Relaxed point defects in Al8SbP7 (F-43m)

Each is one defect in a periodic cell, named by the atoms that it adds and removes. Nearby atoms may have rearranged, and its site needn't be the most stable one. Unless it was free, the lattice is the bulk crystal's, which may come from another functional.

One P vacancy (Al32P27Sb4, charge -3), loosely relaxed in r2SCAN:
63
Lattice="0 11.1327 0 -11.1327 0 0 0 0 11.1327" pbc="T T T"
P -8.428 2.719 0.015
P -8.357 8.366 0.012
Sb -10.957 0.361 0.357
Al -1.368 4.096 1.273
Al -4.194 1.364 1.365
Al -7.091 4.038 1.385
Al -9.752 6.934 1.373
Al -1.42 9.734 1.426
Al -4.037 7.025 1.456
Al -6.965 9.74 1.459
Al -10.935 2.426 2.322
P -2.752 5.518 2.735
P -8.286 5.593 2.749
P -5.591 2.755 2.754
P -5.522 8.302 2.77
P -11.116 8.355 2.769
P -8.342 11.069 2.754
P -2.836 11.074 2.773
Al -9.516 3.87 3.874
Al -7.058 1.364 4.049
Al -1.322 1.354 4.056
Al -4.158 4.13 4.136
Al -1.423 6.973 4.054
Al -4.075 9.599 4.092
Al -9.657 9.75 4.147
Al -6.928 6.944 4.156
Sb -11.02 5.425 5.431
P -2.752 2.736 5.518
P -5.545 5.533 5.537
P -11.112 11.084 5.55
P -8.283 2.737 5.578
P -8.335 8.313 5.579
P -2.719 8.299 5.563
Sb -5.518 11.104 5.589
Al -9.749 1.37 6.93
Al -6.936 4.151 6.94
Al -4.164 6.929 6.922
Al -1.335 9.739 6.945
Al -4.032 1.467 7.042
Al -1.438 4.058 6.977
Al -9.665 7.011 7.023
Al -7.049 9.654 7.058
P -11.121 2.768 8.347
P -5.562 2.756 8.312
P -8.345 5.555 8.328
P -2.737 5.573 8.297
P -5.538 8.34 8.344
P -8.354 0.02 8.369
P -11.092 8.413 8.395
P -2.724 11.109 8.368
Al -4.117 4.103 9.576
Al -1.42 1.436 9.736
Al -7.057 7.05 9.65
Al -1.352 6.978 9.717
Al -7.005 1.465 9.784
Al -9.678 4.138 9.769
Al -9.69 9.828 9.824
Al -4.18 9.763 9.755
P -2.873 2.782 11.038
P -11.129 5.59 11.056
Sb -5.554 5.571 11.113
P -2.743 8.375 11.107
P -5.605 11.126 11.128

One P vacancy (Al32P27Sb4, charge +1), relaxed in r2SCAN:
63
Lattice="0 11.1327 0 -11.1327 0 0 0 0 11.1327" pbc="T T T"
P -8.333 2.812 0.004
P -8.351 8.366 0.001
Sb -11.044 0.195 0.186
Al -1.662 4.455 1.112
Al -4.227 1.398 1.397
Al -7.002 4.134 1.431
Al -9.719 6.964 1.395
Al -4.1 7.091 1.449
Al -6.967 9.766 1.388
Al -1.413 9.687 1.459
Al -9.605 1.785 1.76
P -8.33 0.021 2.807
P -5.579 2.785 2.781
P -8.333 5.562 2.753
P -2.816 5.586 2.802
P -5.593 8.348 2.783
P -11.113 8.351 2.778
P -2.825 11.101 2.762
Al -9.605 3.806 3.781
Al -6.992 1.433 4.136
Al -1.415 7.011 4.099
Al -4.106 9.597 4.111
Al -4.226 4.167 4.171
Al -6.97 6.937 4.175
Al -9.726 9.743 4.156
Al -1.746 1.052 4.512
Sb -11.042 5.378 5.373
P -8.332 2.762 5.547
P -2.824 2.8 5.597
P -5.568 5.571 5.562
P -8.356 8.344 5.554
P -2.741 8.314 5.571
P -11.118 11.113 5.585
Sb -5.526 11.093 5.605
Al -6.964 4.179 6.931
Al -4.177 6.947 6.949
Al -9.726 1.409 6.955
Al -1.415 4.107 7.012
Al -9.678 6.969 6.962
Al -1.38 9.713 6.986
Al -4.108 1.455 7.103
Al -7.055 9.645 7.054
P -11.112 2.79 8.346
P -8.352 5.563 8.33
P -2.742 5.576 8.316
P -11.102 8.352 8.346
P -5.548 8.351 8.347
P -8.357 0.012 8.355
P -5.594 2.783 8.352
P -2.742 11.128 8.384
Al -4.1 4.117 9.607
Al -7.051 7.055 9.641
Al -1.415 1.469 9.684
Al -9.72 4.171 9.736
Al -1.379 6.985 9.716
Al -9.678 9.737 9.73
Al -4.177 9.751 9.75
Al -6.969 1.39 9.764
P -5.568 0.002 11.13
P -2.815 2.766 11.111
P -11.109 5.595 11.105
Sb -5.533 5.604 11.094
P -2.744 8.385 11.124

One P vacancy (Al32P27Sb4, charge -1), loosely relaxed in r2SCAN:
63
Lattice="0 11.1327 0 -11.1327 0 0 0 0 11.1327" pbc="T T T"
P -2.841 2.736 0.001
P -8.397 8.339 0.005
Sb -11.017 0.223 0.213
P -0.072 5.403 0.165
Al -4.245 1.345 1.358
Al -6.986 4.132 1.435
Al -9.774 6.904 1.399
Al -6.974 9.726 1.381
Al -4.07 7.06 1.468
Al -1.442 9.72 1.464
Al -1.525 3.854 1.71
Al -9.491 1.826 1.777
P -2.847 11.125 2.748
P -5.57 2.784 2.783
P -8.284 5.602 2.755
P -2.839 5.565 2.827
P -5.567 8.352 2.784
P -0.006 8.352 2.781
P -8.303 11.126 2.804
Al -9.491 3.786 3.742
Al -1.532 1.689 3.879
Al -6.979 1.43 4.134
Al -1.441 6.987 4.102
Al -4.073 9.636 4.097
Al -4.245 4.21 4.219
Al -6.966 6.984 4.183
Al -9.778 9.801 4.162
Sb -11.017 5.354 5.343
P -0.07 0.151 5.413
P -8.301 2.759 5.574
P -2.849 2.82 5.574
P -5.607 5.607 5.603
P -2.741 8.328 5.572
P -8.394 8.37 5.552
Sb -5.522 11.088 5.613
Al -9.78 1.403 6.897
Al -1.364 9.804 6.897
Al -1.442 4.102 6.978
Al -6.973 4.185 6.972
Al -9.7 6.972 6.965
Al -4.168 6.962 6.964
Al -7.074 9.654 7.044
Al -4.073 1.47 7.063
P -8.393 0.014 8.327
P -5.567 2.782 8.347
P -0.006 2.786 8.347
P -2.738 5.571 8.327
P -5.573 8.35 8.349
P -8.396 5.559 8.361
P -0.005 8.348 8.351
P -2.742 11.127 8.373
Al -4.07 4.098 9.639
Al -6.965 1.382 9.715
Al -1.44 1.464 9.712
Al -7.074 7.046 9.653
Al -9.7 9.736 9.726
Al -4.168 9.733 9.738
Al -9.775 4.168 9.796
Al -1.362 6.887 9.81
P -8.283 2.814 11.096
Sb -5.521 5.611 11.087
P -2.736 8.37 11.128
P -5.606 11.095 11.093

One P vacancy (Al32P27Sb4, charge -2, atomic moments summing to 0.3 μB), loosely relaxed in r2SCAN:
63
Lattice="0 11.1327 0 -11.1327 0 0 0 0 11.1327" pbc="T T T"
P -2.825 2.782 0.006
P -8.389 8.347 0.013
P -0.058 5.479 0.091
Sb -11.05 0.212 0.205
Al -4.205 1.363 1.37
Al -9.774 6.909 1.4
Al -6.978 9.744 1.394
Al -7.04 4.105 1.459
Al -4.087 7.054 1.465
Al -1.465 9.714 1.467
Al -1.37 3.926 1.641
Al -9.626 1.833 1.842
P -8.338 -0.001 2.798
P -2.797 0.027 2.772
P -5.571 2.781 2.784
P -8.335 5.572 2.784
P -2.824 5.562 2.783
P -5.568 8.361 2.785
P -0.01 8.355 2.782
Al -9.62 3.73 3.736
Al -1.291 1.704 3.859
Al -7.01 1.441 4.124
Al -1.461 6.986 4.085
Al -4.056 9.663 4.085
Al -4.205 4.196 4.201
Al -6.968 6.964 4.169
Al -9.768 9.781 4.187
Sb -11.052 5.363 5.355
P -0.043 0.078 5.484
P -2.797 2.795 5.537
P -8.335 2.766 5.567
P -5.592 5.588 5.585
P -8.375 8.347 5.563
P -2.742 8.333 5.569
Sb -5.532 11.098 5.6
Al -9.771 1.378 6.914
Al -1.343 9.784 6.916
Al -4.057 1.483 7.036
Al -1.463 4.096 6.985
Al -6.977 4.173 6.953
Al -9.7 6.96 6.967
Al -4.171 6.961 6.95
Al -7.065 9.653 7.048
P -5.569 2.784 8.337
P -0.009 2.781 8.347
P -2.755 5.578 8.328
P -11.13 8.347 8.349
P -8.377 0.008 8.351
P -8.385 5.552 8.356
P -5.571 8.346 8.353
P -2.745 11.131 8.366
Al -4.084 4.1 9.643
Al -6.967 1.398 9.736
Al -1.462 1.48 9.714
Al -7.075 7.043 9.66
Al -9.703 9.735 9.735
Al -4.171 9.747 9.739
Al -9.776 4.168 9.791
Al -1.352 6.916 9.78
P -8.338 2.782 11.126
Sb -5.558 5.583 11.111
P -2.755 8.366 11.12
P -5.593 11.112 11.111

One Sb vacancy (Al32P28Sb3, charge +3), relaxed in r2SCAN:
63
Lattice="0 11.1327 0 -11.1327 0 0 0 0 11.1327" pbc="T T T"
P -2.765 2.762 0.037
Sb -5.569 5.566 0.002
P -0.001 5.564 -0.001
P -8.372 8.37 0.038
Al -4.214 1.38 1.383
Al -1.385 4.209 1.384
Al -9.754 6.92 1.382
Al -6.923 9.75 1.383
Al -7.043 4.092 1.487
Al -4.1 7.034 1.487
Al -9.495 1.64 1.637
Al -1.643 9.49 1.643
P -2.764 0.036 2.763
P -5.563 2.78 2.78
P -0.038 2.762 2.765
P -8.354 5.573 2.78
P -2.781 5.562 2.78
P -11.096 8.37 2.763
P -5.573 8.352 2.781
P -8.372 11.095 2.763
Al -7.038 1.481 4.095
Al -9.652 4.097 4.096
Al -1.489 7.035 4.099
Al -4.1 9.646 4.099
Al -1.385 1.38 4.213
Al -4.187 4.184 4.185
Al -6.95 6.947 4.186
Al -9.753 9.751 4.213
P -0.001 0.001 5.568
P -8.35 2.783 5.567
P -2.781 2.781 5.56
P -5.566 5.567 5.565
Sb -0.004 5.566 5.567
P -8.355 8.352 5.56
P -2.782 8.352 5.573
Sb -5.568 11.131 5.567
Al -9.749 1.385 6.919
Al -6.948 4.186 6.947
Al -4.188 6.947 6.949
Al -1.385 9.751 6.923
Al -4.096 1.482 7.036
Al -1.488 4.092 7.041
Al -9.651 7.036 7.037
Al -7.043 9.647 7.039
P -5.568 2.784 8.349
P -8.37 0.04 8.369
P -11.094 2.764 8.368
P -8.349 5.565 8.35
P -2.782 5.572 8.353
P -5.562 8.354 8.352
P -0.038 8.369 8.37
P -2.766 11.096 8.371
Al -1.639 1.64 9.493
Al -9.495 9.495 9.494
Al -6.921 1.386 9.747
Al -4.097 4.097 9.651
Al -9.749 4.214 9.747
Al -7.038 7.039 9.651
Al -1.383 6.92 9.752
Al -4.214 9.75 9.753
P -5.569 0.002 11.132
P -8.37 2.764 11.092
P -2.763 8.37 11.096

One Sb vacancy (Al32P28Sb3, charge -3), loosely relaxed in r2SCAN:
63
Lattice="0 11.1327 0 -11.1327 0 0 0 0 11.1327" pbc="T T T"
P -2.632 2.63 0.022
P -8.355 2.774 0.013
P -0.004 5.549 0.014
P -5.559 11.13 0.005
Al -10.063 1.414 1.112
Al -1.303 10.035 1.099
Al -4.146 1.406 1.396
Al -1.419 4.144 1.404
Al -9.782 7.017 1.36
Al -4.091 7.075 1.439
Al -7.033 9.78 1.351
Al -7.046 4.106 1.453
P -8.509 0.059 2.634
P -0.05 8.481 2.654
P -2.759 0.006 2.764
P -5.577 2.797 2.786
P -0.008 2.788 2.803
P -8.369 5.601 2.764
P -2.807 5.586 2.785
P -5.604 8.375 2.753
Al -7.123 1.467 4.022
Al -1.465 7.114 4.024
Al -9.674 4.107 4.094
Al -4.096 9.692 4.058
Al -9.784 9.774 4.118
Al -1.394 1.385 4.185
Al -4.169 4.166 4.203
Al -6.964 6.968 4.165
Sb -5.573 0.04 5.547
P -8.37 8.368 5.531
P -2.813 8.35 5.55
P -8.351 2.796 5.573
P -2.769 2.767 5.613
P -5.572 5.566 5.562
Sb -0.054 5.57 5.56
P -0.009 11.124 5.581
Al -9.75 1.391 6.997
Al -6.926 4.164 6.974
Al -4.173 6.927 6.965
Al -9.68 7.042 7.025
Al -7.047 9.681 7.025
Al -1.413 9.723 6.987
Al -4.002 1.395 7.138
Al -1.393 3.99 7.143
P -8.356 5.565 8.339
P -5.576 8.35 8.332
P -5.529 2.757 8.375
P -2.769 5.52 8.363
P -0.01 8.328 8.354
P -8.353 11.123 8.359
P -11.123 2.621 8.51
P -2.629 11.105 8.5
Al -4.003 3.996 9.736
Al -9.75 4.134 9.741
Al -7.119 7.112 9.663
Al -4.147 9.74 9.726
Al -10.062 10.024 9.719
Al -6.965 1.379 9.756
Al -1.395 6.941 9.754
Al -0.644 0.769 10.367
Sb -5.573 5.588 11.096
P -2.757 8.372 11.124
P -8.507 8.498 11.071

One Sb vacancy (Al32P28Sb3, charge +1), relaxed in r2SCAN:
63
Lattice="0 11.1327 0 -11.1327 0 0 0 0 11.1327" pbc="T T T"
P -2.729 2.727 0.023
Sb -5.567 5.564 0.002
P -8.406 8.405 0.021
Al -9.794 1.343 1.347
Al -4.189 1.387 1.387
Al -1.39 4.188 1.386
Al -9.747 6.946 1.385
Al -6.948 9.747 1.386
Al -1.365 9.772 1.361
Al -7.07 4.065 1.472
Al -4.07 7.065 1.468
P -2.726 0.023 2.726
P -0.024 2.732 2.729
P -11.113 8.408 2.724
P -8.405 11.112 2.729
P -5.565 2.781 2.78
P -8.355 5.57 2.78
P -2.779 5.57 2.777
P -5.566 8.356 2.776
Al -7.066 1.476 4.069
Al -9.658 4.069 4.069
Al -1.47 7.064 4.069
Al -4.071 9.664 4.067
Al -1.387 1.388 4.188
Al -4.182 4.186 4.181
Al -6.949 6.953 4.181
Al -9.749 9.748 4.187
P -0.001 0.002 5.566
P -8.352 2.782 5.57
P -2.781 2.78 5.565
P -5.565 5.57 5.562
Sb -0.002 5.565 5.568
P -8.354 8.355 5.563
P -2.779 8.356 5.562
Sb -5.569 11.131 5.567
Al -6.948 4.186 6.947
Al -4.183 6.952 6.946
Al -1.389 9.745 6.946
Al -9.748 1.387 6.953
Al -4.07 1.475 7.066
Al -1.471 4.062 7.071
Al -9.658 7.065 7.064
Al -7.07 9.662 7.069
P -8.408 0.016 8.406
P -11.117 2.725 8.408
P -5.571 2.782 8.352
P -8.353 5.563 8.351
P -2.782 5.569 8.351
P -5.565 8.352 8.353
P -0.024 8.403 8.403
P -2.729 11.111 8.404
Al -6.955 1.387 9.746
Al -4.068 4.066 9.658
Al -9.748 4.18 9.746
Al -1.388 6.944 9.745
Al -7.067 7.063 9.658
Al -4.189 9.747 9.745
Al -1.337 1.33 9.801
Al -9.798 9.79 9.792
P -5.568 0.002 11.13
P -8.408 2.727 11.117
P 0 5.567 11.131
P -2.727 8.407 11.11

One Sb vacancy (Al32P28Sb3, charge -1), relaxed in r2SCAN:
63
Lattice="0 11.1327 0 -11.1327 0 0 0 0 11.1327" pbc="T T T"
P -5.56 0.002 0.001
P -2.756 2.716 0.042
P -8.374 8.417 0.019
Al -9.69 1.08 0.989
Al -1.503 10.071 1.061
Al -4.222 1.414 1.428
Al -1.366 4.134 1.382
Al -9.783 7.015 1.373
Al -6.922 9.725 1.407
Al -7.076 4.103 1.47
Al -4.068 7.035 1.473
P -11.079 2.597 2.583
P -0.073 8.541 2.592
P -8.373 11.114 2.716
P -2.807 0.028 2.768
P -5.602 2.816 2.813
P -8.394 5.593 2.772
P -2.751 5.552 2.781
P -5.549 8.327 2.806
Al -9.698 4.025 4.011
Al -1.44 7.116 4.017
Al -1.367 1.376 4.129
Al -7.089 1.469 4.083
Al -4.067 9.66 4.098
Al -9.783 9.76 4.118
Al -4.16 4.182 4.197
Al -6.975 6.947 4.186
P -8.393 8.361 5.541
Sb -5.566 0.002 5.567
P 0 0.003 5.564
P -8.39 2.787 5.574
P -2.738 2.773 5.563
P -5.566 5.567 5.565
Sb -0.005 5.566 5.568
P -2.751 8.352 5.582
Al -6.965 4.188 6.945
Al -4.16 6.936 6.949
Al -9.769 1.386 7.004
Al -7.076 9.663 7.031
Al -1.365 9.753 6.998
Al -4.037 1.459 7.059
Al -1.422 4.002 7.132
Al -9.697 7.122 7.109
P -5.523 2.81 8.324
P -8.389 5.558 8.346
P -5.601 8.319 8.318
P -8.328 0.036 8.369
P -2.737 5.571 8.36
P -2.758 11.09 8.417
P -11.079 8.549 8.536
P -0.056 2.579 8.554
Al -6.904 1.415 9.717
Al -9.768 4.128 9.748
Al -4.036 4.075 9.674
Al -7.089 7.051 9.663
Al -4.224 9.706 9.721
Al -1.366 7.003 9.759
Al -9.691 10.143 10.052
Al -1.405 0.95 10.182
P -8.328 2.763 11.097
Sb -5.566 5.567 11.13
P 0 5.567 11.131
P -2.808 8.365 11.105

One Sb vacancy (Al32P28Sb3, charge +2, atomic moments summing to 0.2 μB), relaxed in r2SCAN:
63
Lattice="0 11.1327 0 -11.1327 0 0 0 0 11.1327" pbc="T T T"
P -5.571 0.001 -0.001
P -2.749 2.747 0.03
P -0.001 5.564 0
P -8.387 8.386 0.03
Al -4.205 1.386 1.383
Al -1.389 4.198 1.388
Al -9.748 6.93 1.383
Al -6.936 9.746 1.388
Al -9.651 1.484 1.475
Al -7.057 4.078 1.477
Al -4.091 7.043 1.477
Al -1.535 9.599 1.534
P -0.031 2.747 2.748
P -8.387 11.104 2.747
P -2.753 0.034 2.752
P -5.565 2.783 2.779
P -8.352 5.57 2.779
P -2.781 5.568 2.78
P -11.1 8.381 2.752
P -5.567 8.352 2.78
Al -7.052 1.478 4.079
Al -9.655 4.082 4.078
Al -1.478 7.043 4.09
Al -4.091 9.655 4.09
Al -1.384 1.387 4.203
Al -4.185 4.184 4.183
Al -6.95 6.949 4.184
Al -9.747 9.75 4.203
Sb -5.569 0.002 5.571
P -0.001 0.001 5.568
P -8.35 2.784 5.563
P -2.78 2.784 5.563
P -5.565 5.569 5.564
Sb 0.001 5.563 5.57
P -8.352 8.354 5.563
P -2.781 8.353 5.566
Al -9.744 1.389 6.932
Al -6.949 4.187 6.946
Al -4.185 6.95 6.949
Al -1.388 9.746 6.935
Al -4.079 1.48 7.053
Al -1.478 4.079 7.055
Al -9.655 7.054 7.052
Al -7.056 9.657 7.054
P -5.566 2.787 8.348
P -8.349 5.568 8.35
P -2.78 5.57 8.35
P -5.565 8.355 8.35
P -8.382 0.035 8.381
P -11.098 2.752 8.38
P -0.031 8.385 8.385
P -2.749 11.103 8.386
Al -1.478 1.485 9.647
Al -9.65 9.656 9.648
Al -6.933 1.39 9.743
Al -4.079 4.082 9.654
Al -9.745 4.201 9.744
Al -1.384 6.93 9.746
Al -7.052 7.055 9.654
Al -4.205 9.75 9.747
P -8.382 2.752 11.097
Sb -5.572 5.562 11.13
P -2.752 8.381 11.099

One Sb vacancy (Al32P28Sb3, charge -2, atomic moments summing to 0.3 μB), loosely relaxed in r2SCAN:
63
Lattice="0 11.1327 0 -11.1327 0 0 0 0 11.1327" pbc="T T T"
P -5.558 0.002 -0.001
P -2.627 2.626 0.036
P -0.001 5.56 0.001
Al -9.948 1.344 1.071
Al -1.406 10.009 1.122
Al -4.161 1.399 1.406
Al -1.399 4.153 1.396
Al -9.791 7.021 1.362
Al -7.003 9.771 1.361
Al -7.061 4.103 1.459
Al -4.102 7.051 1.462
P -8.48 0.042 2.642
P -0.07 8.489 2.644
P -11.128 2.729 2.729
P -2.791 0.005 2.784
P -5.579 2.803 2.787
P -8.38 5.604 2.758
P -2.795 5.569 2.784
P -5.603 8.365 2.769
Al -7.104 1.468 4.035
Al -1.465 7.104 4.028
Al -9.681 4.086 4.06
Al -4.102 9.672 4.082
Al -9.791 9.771 4.111
Al -1.392 1.377 4.17
Al -4.169 4.17 4.206
Al -6.973 6.962 4.171
P -8.38 8.375 5.529
Sb -5.567 0.029 5.57
P -0.001 0 5.571
P -8.359 2.798 5.56
P -2.758 2.767 5.599
P -5.573 5.568 5.564
Sb -0.032 5.57 5.564
P -2.795 8.349 5.564
Al -9.754 1.408 6.986
Al -6.936 4.17 6.963
Al -4.169 6.927 6.962
Al -9.681 7.074 7.047
Al -7.061 9.674 7.03
Al -1.399 9.738 6.98
Al -3.988 1.411 7.132
Al -1.403 4 7.133
P -8.358 5.573 8.335
P -5.579 8.346 8.33
P -8.35 0.018 8.356
P -5.517 2.772 8.361
P -2.759 5.535 8.365
P -11.129 8.404 8.403
P -0.008 2.621 8.512
P -2.627 11.096 8.508
Al -6.941 1.393 9.74
Al -3.988 4.002 9.721
Al -9.754 4.147 9.724
Al -7.104 7.097 9.665
Al -4.162 9.727 9.735
Al -1.392 6.962 9.756
Al -9.948 10.06 9.791
Al -0.862 0.797 10.338
P -8.349 2.778 11.114
Sb -5.567 5.563 11.105
P -2.791 8.348 11.127
P -8.481 8.49 11.091

One Al vacancy (Al31P28Sb4, charge -3), relaxed in r2SCAN:
63
Lattice="0 11.1327 0 -11.1327 0 0 0 0 11.1327" pbc="T T T"
P -8.427 2.705 0.008
Sb -5.569 5.563 0.026
Sb -10.819 0.312 0.275
Al -1.341 9.791 1.341
Al -4.188 1.375 1.375
Al -7.118 4.013 1.399
Al -1.373 4.137 1.442
Al -9.757 6.945 1.375
Al -6.995 9.76 1.442
Al -4.068 7.064 1.462
P -0.027 2.755 2.73
P -8.377 11.105 2.73
P -2.763 0.005 2.755
P -5.591 2.765 2.766
P -8.366 5.541 2.765
P -2.797 5.574 2.776
P -5.558 8.335 2.776
P -11.128 8.37 2.755
Al -7.099 1.393 4.028
Al -9.74 4.034 4.028
Al -1.36 1.452 4.12
Al -1.459 7.049 4.067
Al -4.083 9.674 4.068
Al -9.68 9.772 4.12
Al -4.196 4.161 4.158
Al -6.971 6.936 4.157
P -11.131 0.001 5.527
P -8.368 2.764 5.534
Sb -5.553 0.018 5.574
P -2.799 2.777 5.563
Sb -11.115 5.581 5.575
P -5.578 5.555 5.557
P -8.355 8.333 5.563
P -2.778 8.354 5.564
Al -9.757 1.375 6.946
Al -6.978 4.154 6.937
Al -4.185 6.948 6.945
Al -1.37 9.763 6.943
Al -1.471 4.077 7.036
Al -7.055 9.661 7.036
Al -4.07 1.475 7.068
Al -9.657 7.062 7.069
P -5.577 2.774 8.342
P -8.358 5.555 8.342
P -2.784 5.57 8.349
P -5.563 8.348 8.35
P -0.008 2.765 8.354
P -0.007 8.383 8.375
P -8.366 11.125 8.355
P -2.749 11.125 8.375
Al -4.101 4.077 9.665
Al -7.055 7.031 9.665
Al -7.019 1.439 9.778
Al -1.363 1.366 9.775
Al -9.694 4.113 9.778
Al -1.377 6.952 9.757
Al -9.767 9.77 9.775
Al -4.18 9.755 9.757
P -2.779 2.766 11.125
P -0.004 5.537 11.125
P -8.367 8.354 11.125
P -2.749 8.383 11.123
P -5.595 11.127 11.125

One Al vacancy (Al31P28Sb4, charge -2, atomic moments summing to 0.5 μB), relaxed in r2SCAN:
63
Lattice="0 11.1327 0 -11.1327 0 0 0 0 11.1327" pbc="T T T"
P -2.799 2.785 0.002
Sb -5.575 5.557 0.027
P -8.347 8.333 0.002
P -2.723 8.409 0.006
Sb -10.815 0.317 0.284
Al -4.203 1.375 1.375
Al -7.136 3.996 1.387
Al -1.391 4.151 1.433
Al -9.758 6.929 1.375
Al -6.981 9.741 1.433
Al -1.348 9.784 1.432
Al -4.067 7.066 1.459
P -0.054 2.708 2.695
P -8.425 11.078 2.695
P -2.786 0.009 2.773
P -5.608 2.762 2.758
P -8.37 5.525 2.758
P -2.803 5.574 2.783
P -11.123 8.346 2.773
P -5.558 8.329 2.783
Al -7.125 1.394 4.002
Al -9.738 4.008 4.002
Al -1.382 1.436 4.139
Al -1.471 7.042 4.084
Al -4.09 9.661 4.084
Al -9.697 9.75 4.139
Al -4.208 4.159 4.155
Al -6.973 6.924 4.156
P -8.371 2.761 5.519
P -0.002 11.131 5.534
Sb -5.566 0.02 5.563
P -2.803 2.783 5.563
Sb -11.112 5.567 5.563
P -5.577 5.555 5.555
P -8.349 8.329 5.563
P -2.775 8.357 5.581
Al -9.755 1.377 6.932
Al -6.977 4.156 6.926
Al -4.184 6.948 6.948
Al -1.48 4.09 7.032
Al -7.042 9.652 7.032
Al -1.364 9.768 6.959
Al -4.065 1.474 7.069
Al -9.659 7.067 7.069
P -8.345 0.006 8.336
P -11.126 2.787 8.336
P -5.572 2.779 8.332
P -8.353 5.56 8.332
P -2.72 0.01 8.409
P -2.779 5.583 8.354
P -11.122 8.413 8.409
P -5.549 8.354 8.354
Al -4.107 4.092 9.654
Al -7.04 7.026 9.655
Al -6.998 1.436 9.76
Al -1.358 1.467 9.777
Al -9.696 4.134 9.761
Al -1.371 6.964 9.764
Al -9.666 9.774 9.777
Al -4.168 9.762 9.765
P -8.455 2.677 11.108
P -0.008 5.538 11.123
P -5.594 11.124 11.123

One interstitial P atom (Al32P29Sb4, charge +1), loosely relaxed in r2SCAN:
65
Lattice="0 11.1327 0 -11.1327 0 0 0 0 11.1327" pbc="T T T"
Sb -11.126 0 0
Sb -5.51 5.491 0.021
P -0.019 5.541 0.002
P -8.398 8.371 0.02
Al -1.321 4.03 1.327
Al -4.415 7.781 1.264
Al -4.21 1.35 1.384
Al -9.768 6.926 1.388
Al -7.143 9.93 1.355
Al -9.702 1.498 1.483
Al -7.055 4.028 1.503
Al -1.458 9.688 1.489
P -4.577 5.854 2.369
P -2.789 0.009 2.782
P -8.47 0.058 2.827
P -5.585 2.695 2.807
P 0 2.758 2.823
P -8.34 5.556 2.762
P -0.027 8.313 2.773
P -5.841 8.686 2.832
P -2.6 5.184 2.948
Al -7.086 1.443 4.135
Al -9.647 4.089 4.102
Al -6.91 6.918 4.134
Al -1.484 6.99 4.083
Al -4.125 9.731 4.115
Al -1.385 1.351 4.21
Al -9.777 9.701 4.198
Al -4.195 3.994 4.298
P -8.344 8.305 5.547
P -2.835 8.31 5.514
Sb -5.594 0.014 5.629
P -8.356 2.795 5.605
P -5.558 5.534 5.582
Sb -11.12 5.554 5.577
P -0.005 11.094 5.579
P -2.765 2.69 5.651
Al -4.192 6.92 6.948
Al -1.415 9.702 6.913
Al -9.753 1.365 6.954
Al -1.447 4.06 7.041
Al -6.956 4.192 6.983
Al -7.067 9.622 7.036
Al -4.113 1.455 7.102
Al -9.643 7.026 7.061
P -2.764 5.559 8.33
P -0.031 8.329 8.334
P -8.361 11.115 8.344
P -2.774 11.106 8.322
P -11.106 2.773 8.359
P -5.58 2.806 8.384
P -8.308 5.579 8.418
P -5.553 8.336 8.352
Al -1.456 1.431 9.629
Al -4.011 4.055 9.633
Al -9.699 9.651 9.635
Al -6.982 1.389 9.733
Al -1.383 6.912 9.729
Al -7.035 7.119 9.716
Al -4.201 9.807 9.682
Al -9.741 4.173 9.759
P -2.736 8.468 11.022
P -5.603 0.009 11.107
P -2.783 2.712 11.116
P -8.368 2.766 11.128

One interstitial P atom (Al32P29Sb4, charge +3), loosely relaxed in r2SCAN:
65
Lattice="0 11.1327 0 -11.1327 0 0 0 0 11.1327" pbc="T T T"
P -5.554 0.006 0.01
P -0.004 5.557 0.01
P -8.381 8.385 0.05
Al -4.104 1.36 1.333
Al -7.268 4.04 1.349
Al -1.359 4.107 1.339
Al -9.784 6.959 1.385
Al -4.04 7.257 1.362
Al -6.96 9.786 1.387
Al -9.695 1.434 1.469
Al -1.44 9.69 1.465
P -5.199 5.151 2.439
P -8.348 0.023 2.789
P -2.764 0.009 2.775
P -0.004 2.761 2.778
P -5.459 2.869 2.77
P -2.88 5.449 2.774
P -8.368 5.557 2.771
P -0.026 8.344 2.783
P -5.561 8.37 2.769
Al -7.133 1.531 4.144
Al -9.692 4.081 4.091
Al -1.537 7.123 4.133
Al -4.085 9.692 4.085
Al -1.332 1.33 4.176
Al -6.888 6.891 4.154
Al -9.729 9.721 4.193
Al -4.076 4.093 4.519
Sb -5.568 0.05 5.515
Sb -0.053 5.575 5.508
P -8.302 8.304 5.507
P -8.386 2.834 5.614
P -2.831 8.387 5.604
P -11.1 11.102 5.567
P -2.672 2.674 5.657
P -5.553 5.556 5.653
Al -9.743 1.36 6.958
Al -6.965 4.179 7.007
Al -9.654 7.036 6.98
Al -4.171 6.964 7.002
Al -7.04 9.648 6.986
Al -1.363 9.743 6.952
Al -4.094 1.427 7.073
Al -1.42 4.091 7.07
P -11.099 2.774 8.345
P -11.106 8.333 8.311
P -8.326 11.109 8.315
P -2.771 11.104 8.345
P -5.566 2.77 8.353
P -8.361 5.576 8.37
P -2.76 5.573 8.352
P -5.56 8.363 8.371
Al -1.448 1.452 9.62
Al -4.018 4.027 9.61
Al -7.148 7.156 9.644
Al -9.651 9.653 9.625
Al -6.929 1.328 9.705
Al -9.773 4.178 9.734
Al -1.324 6.933 9.704
Al -4.177 9.776 9.738
P -8.404 2.685 11.041
Sb -5.559 5.543 11.039
P -2.691 8.398 11.042
P -2.75 2.756 11.106
Sb -11.123 11.118 11.086
